Relaxed structures: P63/mmc LaSeF(10-10) on Pnma CsPbBr3(010)

2 cells of LaSeF(10-10) on 1 of CsPbBr3(010), with [0001] along [001]; the film is strained by +0.2% and −3.1% in the plane and +0.9% along its normal. The learned potential PET-MAD placed the film on the substrate, for up to three pairs of terminations. DFT then relaxed up to 6 Å on each side of the interface, with the rest of the substrate held and the rest of the film rigid, and the same atoms of each slab alone.

The interface (24 Br, 8 Cs, 20 F, 20 La, 8 Pb and 20 Se atoms), relaxed in r2SCAN+rVV10:
100
Lattice="7.9385 0 0 0 8.429 0 0 0 56" pbc="T T F"
Br 0.334 0.029 7.169
Br 3.622 4.257 7.174
Cs 7.91 3.66 7.456
Cs 4.011 7.874 7.456
Br 5.485 1.664 9.775
Br 6.424 5.88 9.778
Pb 3.96 4.213 10.096
Pb 0.011 8.424 10.092
Br 1.503 2.573 10.566
Br 2.468 6.785 10.565
Cs 3.791 0.582 13.128
Br 4.482 4.184 13.128
Cs 0.179 4.796 13.128
Br 7.426 8.398 13.128
Br 1.507 2.561 15.659
Br 2.463 6.776 15.659
Pb 0 0 16.067
Pb 3.969 4.215 16.067
Br 5.476 1.653 16.475
Br 6.432 5.868 16.475
Br 0.513 0.031 19.006
Cs 7.76 3.633 19.006
Br 3.457 4.245 19.006
Cs 4.148 7.847 19.006
Br 5.476 1.653 21.537
Br 6.432 5.868 21.537
Pb 0 0 21.945
Pb 3.969 4.215 21.945
Br 1.507 2.561 22.354
Br 2.463 6.776 22.354
Br 6.932 7.881 24.655
Cs 3.733 0.705 24.82
Br 4.373 4.235 24.906
Cs 0.25 4.593 25.165
Pb 0.231 0.427 27.076
Br 2.383 6.766 27.851
Br 2.477 2.536 28.02
Br 6.358 2.525 27.969
Br 6.308 6.917 28.13
Pb 4.236 4.673 29.038
F 0.474 0.459 29.408
F 0.435 4.677 29.372
La 0.443 2.612 30.462
La 0.445 6.737 30.471
Se 2.615 4.679 31.547
Se 6.264 4.666 31.616
Se 2.502 0.452 31.756
Se 6.378 0.465 31.776
F 0.492 2.652 32.896
F 0.474 6.693 32.9
La 4.436 2.527 32.985
La 4.439 6.819 32.985
La 0.473 0.459 34.11
F 4.431 0.458 34.243
La 0.442 4.671 34.179
F 4.405 4.673 34.181
Se 2.434 2.575 35.394
Se 6.42 2.575 35.39
Se 2.434 6.77 35.392
Se 6.42 6.77 35.392
F 0.452 0.457 36.627
La 4.428 0.459 36.624
F 0.452 4.672 36.627
La 4.428 4.673 36.624
F 4.419 2.566 37.85
F 4.419 6.78 37.85
La 0.458 2.565 37.853
La 0.458 6.779 37.853
Se 2.443 0.46 39.077
Se 6.413 0.459 39.078
Se 2.443 4.675 39.077
Se 6.413 4.674 39.078
F 0.452 2.564 40.303
La 4.428 2.566 40.3
F 0.452 6.779 40.303
La 4.428 6.78 40.3
La 0.458 0.458 41.529
F 4.419 0.459 41.526
La 0.458 4.672 41.529
F 4.419 4.673 41.526
Se 2.437 2.566 42.751
Se 6.408 2.566 42.752
Se 2.437 6.78 42.751
Se 6.408 6.78 42.752
F 0.456 0.458 43.948
F 0.456 4.672 43.948
La 4.424 0.461 43.989
La 4.424 4.676 43.989
La 0.455 2.567 45.194
F 4.418 2.568 45.211
La 0.455 6.781 45.194
F 4.418 6.782 45.211
Se 2.389 0.46 46.427
Se 6.449 0.46 46.421
Se 2.389 4.674 46.427
Se 6.449 4.674 46.421
La 4.423 2.556 47.584
La 4.423 6.771 47.584
F 4.426 0.446 48.807
F 4.426 4.66 48.807

The strained slab of P63/mmc LaSeF(10-10) alone (20 F, 20 La and 20 Se atoms), relaxed in r2SCAN+rVV10:
60
Lattice="7.9385 0 0 0 8.429 0 0 0 33.6" pbc="T T F"
F 0.452 0.443 7.058
F 0.453 4.658 7.058
La 0.451 2.561 8.287
La 0.451 6.775 8.288
Se 2.49 0.454 9.422
Se 6.354 0.454 9.421
Se 2.489 4.669 9.422
Se 6.355 4.669 9.421
F 0.452 2.562 10.65
La 4.42 2.562 10.7
F 0.451 6.777 10.651
La 4.421 6.777 10.7
La 0.452 0.455 11.884
F 4.422 0.455 11.924
La 0.452 4.669 11.884
F 4.423 4.67 11.924
Se 2.436 2.563 13.115
Se 6.408 2.563 13.115
Se 2.436 6.777 13.115
Se 6.408 6.777 13.116
La 4.424 0.457 14.347
La 4.424 4.671 14.347
F 0.449 0.455 14.35
F 0.449 4.669 14.35
La 0.455 2.563 15.576
F 4.416 2.564 15.573
La 0.455 6.777 15.576
F 4.416 6.778 15.573
Se 2.44 0.458 16.8
Se 6.41 0.457 16.802
Se 2.44 4.673 16.8
Se 6.41 4.671 16.802
F 0.449 2.562 18.026
La 4.424 2.564 18.023
F 0.449 6.777 18.026
La 4.424 6.778 18.023
F 4.416 0.456 19.249
F 4.416 4.671 19.249
La 0.455 0.455 19.253
La 0.455 4.67 19.253
Se 2.433 2.564 20.474
Se 6.405 2.563 20.475
Se 2.433 6.778 20.474
Se 6.405 6.778 20.475
F 0.453 0.456 21.672
La 4.421 0.459 21.712
F 0.453 4.67 21.672
La 4.421 4.673 21.712
La 0.452 2.564 22.917
F 4.415 2.565 22.934
La 0.452 6.779 22.917
F 4.415 6.78 22.934
Se 6.446 0.458 24.144
Se 6.446 4.672 24.144
Se 2.386 0.458 24.15
Se 2.386 4.672 24.15
La 4.42 2.554 25.307
La 4.42 6.769 25.307
F 4.423 0.444 26.531
F 4.423 4.658 26.531

The interface (24 Br, 8 Cs, 20 F, 20 La, 8 Pb and 20 Se atoms), relaxed in r2SCAN+rVV10:
100
Lattice="7.9385 0 0 0 8.429 0 0 0 56" pbc="T T F"
Br 1.505 2.503 7.223
Br 2.477 6.724 7.223
Pb 3.928 4.142 7.445
Pb 0.044 8.354 7.446
Br 5.606 1.722 8.004
Br 6.309 5.936 8.011
Br 0.515 0.004 10.271
Cs 7.768 3.653 10.322
Br 3.457 4.221 10.275
Cs 4.153 7.87 10.321
Br 5.476 1.653 12.868
Br 6.432 5.868 12.868
Pb 0 0 13.276
Pb 3.969 4.215 13.276
Br 1.507 2.561 13.684
Br 2.463 6.776 13.684
Cs 3.791 0.582 16.215
Br 4.482 4.184 16.215
Cs 0.179 4.796 16.215
Br 7.426 8.398 16.215
Br 1.507 2.561 18.746
Br 2.463 6.776 18.746
Pb 0 0 19.155
Pb 3.969 4.215 19.155
Br 5.476 1.653 19.563
Br 6.432 5.868 19.563
Br 0.513 0.031 22.094
Cs 7.76 3.633 22.094
Br 3.457 4.245 22.094
Cs 4.148 7.847 22.094
Br 5.577 1.704 24.574
Br 6.356 5.924 24.599
Pb 3.942 4.176 25.066
Pb 0.061 8.398 25.074
Br 1.519 2.532 25.378
Br 2.473 6.737 25.369
Cs 4.232 0.452 27.636
Cs 7.745 4.698 27.669
Br 4.315 4.003 28.049
Br 7.672 8.24 28.067
F 2.103 1.719 29.275
F 1.983 5.945 29.271
La 2.258 3.797 30.505
La 1.832 8.013 30.507
Se 4.105 1.637 31.642
Se 7.928 5.849 31.643
Se 0.01 1.758 31.658
Se 4.085 5.97 31.652
F 2.118 3.803 32.884
La 6.013 3.802 32.929
F 1.978 8.017 32.885
La 6.019 8.017 32.927
La 2.047 1.696 34.105
La 2.049 5.91 34.105
F 6.015 1.695 34.157
F 6.017 5.91 34.156
Se 0.07 3.804 35.343
Se 4.026 8.018 35.343
Se 4.034 3.804 35.36
Se 0.062 8.018 35.359
F 2.044 1.696 36.58
La 6.02 1.697 36.577
F 2.044 5.91 36.58
La 6.02 5.912 36.577
La 2.051 3.803 37.806
F 6.012 3.804 37.803
La 2.051 8.018 37.806
F 6.012 8.019 37.803
Se 0.067 1.698 39.031
Se 4.036 1.699 39.03
Se 0.067 5.912 39.031
Se 4.036 5.913 39.03
F 2.044 3.803 40.256
La 6.02 3.804 40.253
F 2.044 8.017 40.256
La 6.02 8.019 40.253
La 2.051 1.696 41.482
F 6.012 1.697 41.479
La 2.051 5.91 41.482
F 6.012 5.911 41.479
Se 0.062 3.804 42.705
Se 4.029 3.804 42.704
Se 0.062 8.018 42.705
Se 4.029 8.019 42.704
F 2.048 1.696 43.901
La 6.016 1.7 43.942
F 2.048 5.911 43.901
La 6.016 5.914 43.942
La 2.047 3.805 45.147
La 2.047 8.019 45.147
F 6.01 3.806 45.164
F 6.01 8.02 45.164
Se 0.103 1.698 46.374
Se 3.982 1.698 46.38
Se 0.103 5.913 46.374
Se 3.982 5.913 46.38
La 6.016 3.795 47.537
La 6.016 8.009 47.537
F 6.019 1.684 48.76
F 6.019 5.899 48.76
